Relaxed structures from a DFT study of Si at the coincidence interface of Ru(0001) with β-Si3N4(0001)

They can include metastable forms and reference structures, such as a clean host or a free molecule. Learned potentials proposed many of the starting structures, and made any amorphous part.

A periodic cell (Ru95Si), relaxed in r2SCAN:
96
Lattice="10.8164 0 0 -5.4082 9.3673 0 0 0 12.787" pbc="T T T"
Si -0.001 1.559 1.064
Ru 2.712 1.573 1.065
Ru 5.407 1.56 1.064
Ru 8.101 1.573 1.064
Ru -1.369 3.902 1.064
Ru 1.366 3.903 1.064
Ru 4.052 3.9 1.064
Ru 6.761 3.901 1.064
Ru -2.705 6.245 1.064
Ru -0.001 6.242 1.064
Ru 2.701 6.245 1.064
Ru 5.407 6.248 1.065
Ru -4.065 8.573 1.065
Ru -1.355 8.587 1.064
Ru 1.351 8.586 1.064
Ru 4.062 8.573 1.064
Ru 1.343 0.785 3.2
Ru 4.055 0.781 3.196
Ru 6.758 0.781 3.196
Ru 9.469 0.786 3.199
Ru -0.002 3.114 3.199
Ru 2.704 3.124 3.197
Ru 5.406 3.122 3.198
Ru 8.107 3.124 3.196
Ru -1.355 5.465 3.196
Ru 1.351 5.464 3.196
Ru 4.054 5.465 3.198
Ru 6.758 5.465 3.198
Ru -2.706 7.806 3.196
Ru -0.003 7.806 3.195
Ru 2.702 7.805 3.196
Ru 5.406 7.803 3.197
Ru -0.002 1.561 5.315
Ru 2.703 1.561 5.328
Ru 5.406 1.561 5.329
Ru 8.109 1.56 5.328
Ru -1.355 3.903 5.327
Ru 1.351 3.903 5.328
Ru 4.051 3.9 5.325
Ru 6.76 3.901 5.325
Ru -2.706 6.245 5.329
Ru -0.002 6.243 5.325
Ru 2.701 6.245 5.328
Ru 5.406 6.247 5.326
Ru -4.058 8.584 5.328
Ru -1.355 8.586 5.325
Ru 1.349 8.586 5.325
Ru 4.053 8.585 5.327
Ru 1.347 0.782 7.458
Ru 4.055 0.781 7.458
Ru 6.756 0.781 7.458
Ru 9.465 0.782 7.457
Ru -0.002 3.119 7.458
Ru 2.699 3.121 7.458
Ru 5.406 3.123 7.458
Ru 8.112 3.121 7.457
Ru -1.356 5.464 7.458
Ru 1.351 5.465 7.458
Ru 4.054 5.464 7.458
Ru 6.758 5.464 7.458
Ru -2.706 7.805 7.458
Ru -0.003 7.806 7.458
Ru 2.702 7.805 7.457
Ru 5.405 7.808 7.458
Ru -0.002 1.561 9.601
Ru 2.704 1.56 9.587
Ru 5.406 1.561 9.587
Ru 8.109 1.561 9.588
Ru -1.355 3.903 9.588
Ru 1.351 3.903 9.588
Ru 4.052 3.9 9.59
Ru 6.761 3.9 9.591
Ru -2.706 6.245 9.587
Ru -0.002 6.244 9.59
Ru 2.702 6.244 9.587
Ru 5.407 6.247 9.589
Ru -4.057 8.584 9.588
Ru -1.354 8.586 9.59
Ru 1.351 8.586 9.59
Ru 4.053 8.585 9.588
Ru 1.344 0.785 11.715
Ru 4.055 0.781 11.719
Ru 6.758 0.781 11.719
Ru 9.47 0.785 11.716
Ru -0.002 3.114 11.716
Ru 2.705 3.124 11.718
Ru 5.406 3.122 11.717
Ru 8.107 3.124 11.719
Ru -1.355 5.464 11.719
Ru 1.351 5.464 11.719
Ru 4.054 5.465 11.717
Ru 6.758 5.465 11.717
Ru -2.706 7.805 11.719
Ru -0.002 7.806 11.72
Ru 2.703 7.805 11.719
Ru 5.406 7.803 11.718

A periodic cell (Ru96Si), relaxed in r2SCAN:
97
Lattice="10.8164 0 0 -5.4082 9.3673 0 0 0 12.787" pbc="T T T"
Ru 0.215 1.418 0.897
Ru 7.954 1.417 0.897
Ru -1.322 4.079 0.897
Ru 2.747 1.513 1.057
Ru 5.424 1.513 1.056
Ru 1.396 3.874 1.05
Ru 4.085 3.863 1.056
Ru 6.773 3.874 1.051
Ru -2.672 6.223 1.056
Ru 0.026 6.223 1.057
Ru 2.731 6.209 1.058
Ru 5.44 6.21 1.056
Ru -4.012 8.543 1.057
Ru -1.323 8.549 1.058
Ru 1.365 8.543 1.057
Ru 4.085 8.532 1.051
Si -1.324 2.304 2.126
Ru 1.396 0.735 3.2
Ru 4.085 0.746 3.194
Ru 6.774 0.735 3.2
Ru 2.745 3.096 3.194
Ru 5.423 3.095 3.193
Ru -1.324 5.444 3.199
Ru 1.396 5.433 3.193
Ru 4.085 5.427 3.192
Ru 6.773 5.434 3.193
Ru -2.678 7.767 3.194
Ru 0.03 7.767 3.193
Ru 2.735 7.753 3.193
Ru 5.433 7.753 3.194
Ru 9.492 0.529 3.354
Ru 0.215 3.192 3.353
Ru 7.954 3.192 3.354
Ru 2.738 1.522 5.329
Ru 5.432 1.522 5.329
Ru 4.085 3.868 5.336
Ru -2.676 6.213 5.329
Ru 0.03 6.213 5.329
Ru 2.734 6.207 5.335
Ru 5.436 6.206 5.336
Ru -4.023 8.545 5.329
Ru -1.323 8.549 5.311
Ru 1.376 8.546 5.329
Ru 0.048 1.512 5.363
Ru 8.122 1.512 5.364
Ru -1.323 3.888 5.362
Ru 1.423 3.89 5.409
Ru 6.747 3.89 5.409
Ru 4.085 8.501 5.41
Ru 1.388 0.739 7.453
Ru 4.084 0.74 7.452
Ru 6.78 0.739 7.453
Ru 9.493 0.742 7.465
Ru 0.03 3.086 7.465
Ru 2.744 3.081 7.462
Ru 5.425 3.082 7.462
Ru 8.139 3.086 7.465
Ru -1.324 5.436 7.452
Ru 1.383 5.438 7.462
Ru 4.085 5.427 7.463
Ru 6.786 5.439 7.462
Ru -2.673 7.77 7.452
Ru 0.025 7.771 7.452
Ru 2.724 7.762 7.462
Ru 5.446 7.761 7.462
Ru 0.03 1.523 9.573
Ru 2.744 1.527 9.575
Ru 5.426 1.527 9.575
Ru 8.14 1.523 9.573
Ru -1.323 3.867 9.572
Ru 1.389 3.87 9.584
Ru 4.085 3.869 9.586
Ru 6.781 3.87 9.584
Ru -2.684 6.215 9.576
Ru 0.037 6.215 9.575
Ru 2.736 6.206 9.585
Ru 5.434 6.206 9.585
Ru -4.025 8.537 9.576
Ru -1.323 8.549 9.574
Ru 1.378 8.538 9.575
Ru 4.085 8.54 9.585
Ru 1.422 0.719 11.629
Ru 6.746 0.719 11.628
Ru -1.324 5.475 11.628
Ru 4.085 0.741 11.702
Ru 9.493 0.721 11.675
Ru 0.048 3.097 11.674
Ru 2.737 3.087 11.708
Ru 5.431 3.087 11.708
Ru 8.121 3.097 11.674
Ru 1.385 5.431 11.708
Ru 4.084 5.428 11.727
Ru 6.784 5.431 11.709
Ru -2.674 7.77 11.702
Ru 0.027 7.769 11.703
Ru 2.731 7.763 11.709
Ru 5.438 7.763 11.709

A periodic cell (N96Ru149Si73), relaxed in r2SCAN with the first 67 atoms held:
318
Lattice="13.5215 0 0 -6.7608 11.71 0 0 0 24.551" pbc="T T T"
Ru 2.24 0.791 0.638
Ru 4.955 5.45 0.638
Ru -3.128 5.488 0.618
Ru -0.438 5.472 0.638
Ru 6.314 7.772 0.618
Ru -3.189 10.163 0.618
Ru 4.944 0.763 0.735
Ru -0.457 0.888 0.662
Ru -1.814 3.144 0.735
Ru 6.22 3.066 0.662
Ru 9.002 3.11 0.68
Ru 7.588 5.405 0.707
Ru -1.715 7.775 0.707
Ru 0.995 7.759 0.662
Ru 3.627 7.806 0.735
Ru -0.434 10.147 0.68
Ru -5.877 10.243 0.707
Ru 4.95 10.166 0.68
Ru 7.614 0.785 0.839
Ru 10.392 0.82 0.839
Ru 3.578 3.05 0.823
Ru 0.849 3.183 0.823
Ru 2.329 5.48 0.823
Ru -4.508 7.808 0.788
Ru 2.273 10.108 0.839
N 11.282 1.07 21.818
N 2.063 1.39 21.819
N 6.953 1.432 21.818
N 4.525 4.998 21.819
N 0.169 5.326 21.819
N 8.827 5.316 21.804
N -2.257 8.893 21.804
N 2.044 9.211 21.818
N 6.948 9.215 21.804
Si 9.543 3.704 21.879
Si -1.563 5.524 21.944
Si 5.563 6.399 21.944
Si 5.194 9.401 21.879
Si -1.219 10.318 21.879
Si -4.003 11.5 21.944
N 4.497 0.027 22.009
Si 5.221 1.648 21.953
Si -1.186 2.462 21.953
N -2.228 3.9 22.009
Si 2.723 7.603 21.953
N 4.488 7.787 22.009
N 9.013 0.001 23.216
Si 10.805 0.17 23.215
Si 7.971 1.469 23.215
N 8.974 2.833 23.203
N 2.252 3.904 23.213
Si 8.375 6.158 23.232
N -4.508 7.808 23.184
Si -2.761 8.08 23.232
Si 7.904 9.185 23.232
Si 1.502 10.075 23.215
N -0.181 10.261 23.203
N 4.724 10.329 23.203
Si 1.597 2.174 23.281
Si 4.079 4.202 23.281
Si 1.082 5.337 23.281
N -0.166 2.264 23.372
N 4.882 2.631 23.372
N -2.109 6.414 23.38
N 6.606 6.427 23.38
N 2.041 6.818 23.372
N -4.501 10.583 23.38
Ru 10.341 3.921 2.738
Ru 4.985 8.603 2.737
Ru -1.804 10.901 2.738
Ru 0.917 1.539 2.775
Ru 3.596 1.506 2.806
Ru 6.291 1.57 2.787
Ru 11.735 1.579 2.787
Ru -0.495 3.943 2.806
Ru 2.253 3.905 2.826
Ru 4.971 3.929 2.776
Ru 7.65 3.891 2.764
Ru -1.825 6.234 2.846
Ru 0.876 6.247 2.776
Ru 9.012 6.204 2.758
Ru 3.661 6.266 2.807
Ru 6.312 6.271 2.845
Ru -3.116 8.608 2.758
Ru -0.43 8.588 2.765
Ru 2.259 8.568 2.786
Ru 7.626 8.614 2.757
Ru -4.486 10.919 2.845
Ru 6.301 10.948 2.764
Ru 8.994 1.582 2.865
Ru 0.896 10.903 2.865
Ru 3.634 10.941 2.864
Ru 2.248 0.778 4.92
Ru 4.964 0.769 4.934
Ru 7.648 0.779 4.936
Ru 10.369 0.794 4.935
Ru 13.064 0.78 4.926
Ru 0.886 3.116 4.922
Ru 3.618 3.118 4.923
Ru 6.315 3.119 4.926
Ru 9.016 3.144 4.924
Ru 11.704 3.122 4.935
Ru -0.453 5.472 4.92
Ru 2.253 5.48 4.923
Ru 4.964 5.464 4.921
Ru 7.666 5.458 4.908
Ru 10.356 5.454 4.925
Ru -4.508 7.808 4.908
Ru -1.8 7.817 4.905
Ru 0.901 7.814 4.925
Ru 3.61 7.821 4.934
Ru 6.304 7.821 4.924
Ru -3.143 10.146 4.924
Ru -0.471 10.142 4.925
Ru 2.262 10.139 4.936
Ru 4.974 10.136 4.924
Ru 7.65 10.149 4.907
Ru 9.021 6.266 7.05
Ru -3.171 8.586 7.05
Ru 7.677 8.577 7.05
Ru 0.904 1.551 7.066
Ru 3.61 1.568 7.078
Ru 6.315 1.585 7.098
Ru 9.022 1.566 7.098
Ru 11.739 1.551 7.097
Ru -0.448 3.902 7.079
Ru 2.255 3.906 7.062
Ru 4.969 3.913 7.065
Ru 7.676 3.9 7.072
Ru 10.377 3.888 7.074
Ru 3.603 6.248 7.078
Ru 6.317 6.243 7.088
Ru -1.797 6.254 7.086
Ru 0.891 6.254 7.066
Ru -0.45 8.603 7.071
Ru 2.235 8.582 7.096
Ru 4.942 8.591 7.075
Ru -4.511 10.932 7.087
Ru -1.792 10.947 7.075
Ru 0.898 10.935 7.094
Ru 3.607 10.927 7.096
Ru 6.301 10.926 7.069
Ru -0.426 0.748 9.247
Ru 2.251 0.81 9.173
Ru 7.663 0.796 9.225
Ru 10.378 0.775 9.225
Ru 4.96 0.862 9.214
Ru -1.736 3.083 9.215
Ru 0.9 3.087 9.191
Ru 3.641 3.142 9.189
Ru 9.024 3.118 9.221
Ru 6.327 3.162 9.245
Ru -0.427 5.455 9.176
Ru 2.221 5.488 9.189
Ru 4.936 5.451 9.174
Ru 7.727 5.457 9.158
Ru 10.352 5.468 9.153
Ru -4.507 7.809 9.238
Ru 0.862 7.807 9.244
Ru 3.536 7.772 9.214
Ru 6.32 7.819 9.153
Ru -1.826 7.868 9.157
Ru -3.148 10.137 9.153
Ru 2.241 10.144 9.224
Ru 4.95 10.146 9.22
Ru 7.621 10.099 9.157
Ru -0.451 10.161 9.22
Si 2.257 3.906 11.121
Ru -1.842 6.281 11.118
Ru 6.362 6.266 11.117
Ru -4.516 10.883 11.116
Ru 10.539 3.917 11.231
Ru 4.884 8.436 11.232
Ru -1.896 11.072 11.233
Ru 11.73 1.418 11.294
Ru 9.037 1.508 11.277
Ru 6.429 1.646 11.294
Ru 7.659 4.008 11.336
Ru 9.041 6.185 11.308
Ru -0.537 8.539 11.331
Ru -3.111 8.642 11.311
Ru 7.595 8.599 11.31
Ru 2.127 8.652 11.294
Ru 3.548 10.942 11.275
Ru 6.405 10.882 11.332
Ru 0.937 10.976 11.274
Ru 0.958 1.503 11.36
Ru 3.525 1.712 11.404
Ru -0.271 3.91 11.408
Ru 4.984 3.981 11.36
Ru 3.513 6.101 11.404
Ru 0.821 6.238 11.358
N 2.11 1.385 13.234
N 4.508 5.039 13.234
N 0.144 5.288 13.233
N 8.662 5.287 13.223
N -2.153 8.764 13.225
N 7.007 9.372 13.225
N 11.313 1.217 13.32
N 6.813 1.384 13.32
Si 5.098 1.552 13.329
Si -1.204 2.617 13.327
Si 9.373 3.724 13.303
Si -1.585 5.584 13.291
Si 5.627 6.387 13.29
Si 2.867 7.543 13.329
N 2.159 9.114 13.321
Si 5.298 9.538 13.303
Si -1.152 10.158 13.304
Si -4.043 11.45 13.29
N 11.135 3.975 13.362
N 4.635 7.886 13.363
N -2.248 11.56 13.363
N 9.014 0.001 14.547
Si 10.767 0.258 14.625
Si 7.915 1.39 14.626
Si 1.573 2.298 14.626
N 2.254 3.904 14.559
Si 3.985 4.118 14.626
Si 1.203 5.296 14.626
Si 8.279 6.206 14.64
N -4.508 7.807 14.577
Si -2.755 7.971 14.641
Si 7.995 9.244 14.64
Si 1.6 10.065 14.626
N -0.175 2.517 14.727
N 4.67 2.495 14.728
N 8.931 2.831 14.703
N -2.05 6.391 14.749
N 6.558 6.387 14.749
N 2.265 6.702 14.729
N -0.156 10.223 14.703
N 4.746 10.368 14.703
N -4.51 10.645 14.749
N 4.518 0.002 16.112
N 11.267 1.058 16.113
N 2.022 1.429 16.103
N 6.972 1.423 16.114
Si 5.221 1.624 16.144
Si -1.205 2.474 16.143
Si 9.498 3.711 16.115
N 11.263 3.894 16.112
N 4.512 4.942 16.103
N 0.225 5.342 16.103
N 8.781 5.329 16.091
Si -1.535 5.509 16.147
Si 5.537 6.383 16.147
Si 2.743 7.615 16.144
N 4.5 7.817 16.112
N -2.245 8.846 16.091
N 2.042 9.232 16.114
N 6.983 9.248 16.091
Si 5.224 9.437 16.115
Si -1.202 10.275 16.115
Si -4.003 11.531 16.147
N 9.014 0.001 17.529
Si 10.771 0.195 17.538
Si 7.967 1.426 17.538
Si 1.539 2.288 17.541
N 2.253 3.904 17.533
Si 4.009 4.094 17.541
Si 1.21 5.331 17.541
Si 8.296 6.192 17.528
N -4.508 7.808 17.518
Si -2.75 7.994 17.529
Si 7.973 9.237 17.528
Si 1.542 10.092 17.538
N -0.221 2.46 17.583
N 4.741 2.485 17.583
N 8.995 2.867 17.552
N -2.018 6.382 17.58
N 6.534 6.364 17.58
N 2.238 6.769 17.583
N -0.22 10.262 17.553
N 4.744 10.294 17.552
N -4.518 10.677 17.58
N 4.504 0.003 19.03
N 11.286 1.036 18.981
N 2.016 1.422 18.985
N 6.981 1.451 18.981
Si 5.22 1.621 19.027
Si -1.209 2.477 19.027
Si 9.512 3.715 18.988
N -2.252 3.905 19.03
N 4.521 4.941 18.985
N 8.775 5.326 18.967
N 0.221 5.35 18.985
Si -1.538 5.521 19.024
Si 5.548 6.38 19.024
Si 2.747 7.616 19.027
N 4.506 7.805 19.03
N -2.24 8.843 18.967
N 2.013 9.226 18.981
N 6.983 9.255 18.967
Si 5.22 9.422 18.988
Si -1.213 10.286 18.988
Si -4.012 11.523 19.024
N 9.013 0.001 20.44
Si 10.776 0.181 20.407
Si 7.976 1.438 20.407
Si 1.538 2.287 20.419
N 9.018 2.867 20.419
N 2.252 3.905 20.445
Si 4.011 4.095 20.419
Si 1.209 5.332 20.419
Si 8.296 6.195 20.397
N -4.508 7.808 20.417
Si -2.753 7.993 20.397
Si 7.975 9.235 20.397
Si 1.528 10.094 20.408
N -0.231 10.281 20.419
N 4.733 10.274 20.419
N -0.217 2.463 20.471
N 4.736 2.486 20.471
N -2.031 6.383 20.468
N 6.54 6.375 20.468
N 2.239 6.764 20.471
N -4.513 10.666 20.468

A periodic cell (N96Ru149Si73), relaxed in r2SCAN with the first 67 atoms held:
318
Lattice="13.5215 0 0 -6.7608 11.71 0 0 0 24.551" pbc="T T T"
Ru 2.24 0.791 0.638
Ru 4.955 5.45 0.638
Ru -3.128 5.488 0.618
Ru -0.438 5.472 0.638
Ru 6.314 7.772 0.618
Ru -3.189 10.163 0.618
Ru 4.944 0.763 0.735
Ru -0.457 0.888 0.662
Ru -1.814 3.144 0.735
Ru 6.22 3.066 0.662
Ru 9.002 3.11 0.68
Ru 7.588 5.405 0.707
Ru -1.715 7.775 0.707
Ru 0.995 7.759 0.662
Ru 3.627 7.806 0.735
Ru -0.434 10.147 0.68
Ru -5.877 10.243 0.707
Ru 4.95 10.166 0.68
Ru 7.614 0.785 0.839
Ru 10.392 0.82 0.839
Ru 3.578 3.05 0.823
Ru 0.849 3.183 0.823
Ru 2.329 5.48 0.823
Ru -4.508 7.808 0.788
Ru 2.273 10.108 0.839
N 11.282 1.07 21.818
N 2.063 1.39 21.819
N 6.953 1.432 21.818
N 4.525 4.998 21.819
N 0.169 5.326 21.819
N 8.827 5.316 21.804
N -2.257 8.893 21.804
N 2.044 9.211 21.818
N 6.948 9.215 21.804
Si 9.543 3.704 21.879
Si -1.563 5.524 21.944
Si 5.563 6.399 21.944
Si 5.194 9.401 21.879
Si -1.219 10.318 21.879
Si -4.003 11.5 21.944
N 4.497 0.027 22.009
Si 5.221 1.648 21.953
Si -1.186 2.462 21.953
N -2.228 3.9 22.009
Si 2.723 7.603 21.953
N 4.488 7.787 22.009
N 9.013 0.001 23.216
Si 10.805 0.17 23.215
Si 7.971 1.469 23.215
N 8.974 2.833 23.203
N 2.252 3.904 23.213
Si 8.375 6.158 23.232
N -4.508 7.808 23.184
Si -2.761 8.08 23.232
Si 7.904 9.185 23.232
Si 1.502 10.075 23.215
N -0.181 10.261 23.203
N 4.724 10.329 23.203
Si 1.597 2.174 23.281
Si 4.079 4.202 23.281
Si 1.082 5.337 23.281
N -0.166 2.264 23.372
N 4.882 2.631 23.372
N -2.109 6.414 23.38
N 6.606 6.427 23.38
N 2.041 6.818 23.372
N -4.501 10.583 23.38
Ru 10.34 3.915 2.735
Ru 4.985 8.6 2.736
Ru -1.804 10.898 2.738
Ru 0.914 1.54 2.779
Ru 3.595 1.506 2.807
Ru 6.288 1.567 2.788
Ru 11.736 1.575 2.788
Ru -0.493 3.937 2.806
Ru 2.252 3.902 2.82
Ru 4.966 3.924 2.778
Ru 7.651 3.886 2.758
Ru -1.827 6.235 2.841
Ru 0.877 6.243 2.781
Ru 9.011 6.201 2.766
Ru 3.655 6.263 2.809
Ru 6.312 6.269 2.838
Ru -3.114 8.607 2.755
Ru -0.435 8.584 2.764
Ru 2.257 8.565 2.787
Ru 7.623 8.611 2.754
Ru -4.488 10.915 2.842
Ru 6.3 10.944 2.764
Ru 8.993 1.58 2.864
Ru 0.893 10.899 2.863
Ru 3.633 10.937 2.863
Ru 2.247 0.773 4.91
Ru 4.958 0.766 4.936
Ru 7.642 0.773 4.933
Ru 10.368 0.788 4.933
Ru 13.067 0.777 4.925
Ru 0.885 3.111 4.926
Ru 3.614 3.111 4.928
Ru 6.303 3.112 4.922
Ru 9.013 3.135 4.931
Ru 11.71 3.114 4.932
Ru 10.354 5.447 4.913
Ru -0.456 5.464 4.909
Ru 2.249 5.473 4.926
Ru 4.955 5.458 4.908
Ru 7.66 5.451 4.898
Ru -1.805 7.811 4.917
Ru 0.899 7.8 4.931
Ru 3.606 7.81 4.937
Ru 6.3 7.816 4.929
Ru 9.01 7.805 4.901
Ru -3.146 10.143 4.92
Ru -0.474 10.134 4.927
Ru 2.258 10.13 4.934
Ru 4.972 10.129 4.925
Ru 7.647 10.146 4.903
Ru 2.252 3.901 7.05
Ru 7.667 3.89 7.042
Ru 9.017 6.251 7.03
Ru -3.169 8.581 7.044
Ru 7.669 8.573 7.048
Ru 9.018 1.55 7.087
Ru 11.735 1.538 7.089
Ru 0.897 1.558 7.094
Ru 3.607 1.575 7.094
Ru 6.31 1.575 7.089
Ru -0.437 3.882 7.103
Ru 4.951 3.893 7.093
Ru 10.376 3.872 7.053
Ru -1.803 6.244 7.078
Ru 0.9 6.236 7.093
Ru 3.582 6.234 7.092
Ru 6.303 6.239 7.06
Ru -0.462 8.586 7.074
Ru 2.231 8.572 7.093
Ru 4.94 8.582 7.074
Ru -4.516 10.923 7.084
Ru -1.796 10.935 7.074
Ru 0.893 10.922 7.088
Ru 3.603 10.914 7.088
Ru 6.302 10.914 7.071
Ru 7.736 5.441 9.09
Ru 10.311 5.447 9.111
Ru 6.321 7.803 9.149
Ru -3.162 10.126 9.147
Ru 7.622 10.089 9.149
Ru 2.247 0.796 9.165
Ru 4.964 0.842 9.215
Ru 7.658 0.779 9.213
Ru 10.376 0.753 9.211
Ru -1.743 3.07 9.197
Ru 9.015 3.106 9.195
Ru 6.329 3.159 9.239
Ru 4.937 5.442 9.158
Ru -0.448 5.45 9.168
Ru -1.844 7.849 9.166
Ru 0.848 7.795 9.249
Ru 3.536 7.765 9.217
Ru 9.007 7.766 9.183
Ru -0.451 10.141 9.216
Ru 2.234 10.134 9.218
Ru 4.943 10.139 9.214
Ru 13.089 0.731 9.252
Ru 0.9 3.082 9.266
Ru 3.634 3.134 9.266
Ru 2.214 5.478 9.27
Ru 6.42 6.241 11.103
Ru -1.948 6.257 11.129
Ru -4.522 10.871 11.113
Ru 9.04 1.508 11.246
Ru 10.48 3.86 11.217
Ru 4.907 8.456 11.219
Ru -1.891 11.018 11.217
Ru 11.712 1.427 11.278
Ru 6.44 1.652 11.282
Ru 2.256 3.898 11.26
Ru 7.744 3.981 11.29
Ru 0.779 6.215 11.348
Ru -0.573 8.535 11.337
Ru -3.147 8.625 11.332
Ru 2.119 8.64 11.287
Ru 7.619 8.566 11.322
Ru 6.391 10.822 11.337
Ru 3.545 10.916 11.272
Ru 0.929 10.968 11.272
Ru 0.969 1.501 11.361
Ru 3.563 1.65 11.378
Ru -0.359 3.879 11.376
Ru 4.981 3.986 11.358
Ru 3.553 6.155 11.383
Si 9.015 6.247 11.659
N 2.106 1.4 13.22
N 4.528 5.037 13.22
N 0.159 5.3 13.223
N -2.136 8.773 13.229
N 7.018 9.385 13.229
N 11.314 1.22 13.324
N 6.828 1.398 13.319
Si 5.119 1.558 13.324
Si -1.204 2.609 13.332
Si 9.389 3.773 13.314
N 8.79 5.41 13.291
Si -1.569 5.596 13.287
Si 5.663 6.383 13.272
Si 2.889 7.564 13.327
N 2.184 9.135 13.322
Si 5.306 9.539 13.31
Si -1.14 10.174 13.306
Si -4.04 11.462 13.28
N 11.159 3.98 13.361
N 4.66 7.882 13.355
N -2.245 11.572 13.356
N 2.264 3.916 14.516
N 9.023 0.021 14.553
Si 10.775 0.265 14.626
Si 7.927 1.415 14.623
Si 1.578 2.307 14.619
Si 4.001 4.125 14.615
Si 1.213 5.314 14.616
N -4.492 7.848 14.61
Si -2.732 7.989 14.649
Si 8.003 9.276 14.648
Si 1.612 10.082 14.626
N -0.168 2.525 14.727
N 4.677 2.501 14.72
N 8.922 2.879 14.704
Si 8.303 6.256 14.709
N 2.28 6.714 14.72
N -0.145 10.236 14.706
N 4.752 10.373 14.707
N -4.505 10.674 14.747
N -2.03 6.405 14.75
N 6.576 6.387 14.753
N 4.529 0.015 16.111
N 11.274 1.067 16.115
N 2.033 1.446 16.099
N 6.982 1.44 16.111
Si 5.231 1.636 16.14
Si -1.198 2.483 16.144
Si 9.507 3.728 16.127
N -2.25 3.905 16.114
N 4.519 4.948 16.096
N 8.799 5.35 16.125
N 0.238 5.35 16.096
Si -1.523 5.52 16.146
Si 5.544 6.39 16.146
Si 2.751 7.626 16.141
N 4.509 7.825 16.111
N -2.231 8.859 16.099
N 2.05 9.243 16.114
N 6.99 9.264 16.095
Si 5.23 9.446 16.118
Si -1.19 10.288 16.118
Si -3.992 11.548 16.146
N 9.02 0.01 17.53
Si 10.776 0.203 17.538
Si 7.973 1.434 17.538
Si 1.545 2.298 17.54
N 2.26 3.913 17.522
Si 4.016 4.101 17.537
Si 1.218 5.34 17.538
N -4.502 7.82 17.53
Si -2.742 8.004 17.533
Si 7.979 9.25 17.532
Si 1.55 10.101 17.54
N -0.214 2.468 17.583
N 4.748 2.493 17.579
N 9.002 2.876 17.556
Si 8.301 6.205 17.555
N -2.007 6.391 17.58
N 6.537 6.372 17.584
N 2.245 6.777 17.579
N -0.212 10.274 17.557
N 4.747 10.301 17.555
N -4.511 10.69 17.577
N 4.509 0.009 19.029
N 11.29 1.042 18.982
N 2.021 1.43 18.983
N 6.985 1.457 18.979
Si 5.224 1.627 19.025
Si -1.204 2.482 19.027
Si 9.517 3.72 18.994
N -2.247 3.911 19.03
N 4.523 4.946 18.984
N 8.779 5.331 18.981
N 0.227 5.355 18.981
Si -1.533 5.526 19.023
Si 5.549 6.386 19.026
Si 2.75 7.622 19.026
N 4.508 7.811 19.03
N -2.234 8.849 18.971
N 2.017 9.231 18.981
N 6.986 9.263 18.968
Si 5.223 9.428 18.989
Si -1.208 10.293 18.99
Si -4.007 11.53 19.024
N 9.015 0.003 20.439
Si 10.778 0.184 20.407
Si 7.977 1.439 20.408
Si 1.54 2.289 20.419
N 9.02 2.868 20.42
N 2.254 3.907 20.442
Si 4.012 4.097 20.417
Si 1.21 5.334 20.418
Si 8.297 6.2 20.405
N -4.507 7.812 20.42
Si -2.751 7.996 20.398
Si 7.977 9.239 20.398
Si 1.53 10.097 20.409
N -0.229 10.285 20.421
N 4.734 10.277 20.42
N -0.215 2.466 20.472
N 4.738 2.489 20.47
N -2.028 6.385 20.467
N 6.54 6.378 20.469
N 2.241 6.766 20.469
N -4.511 10.67 20.465
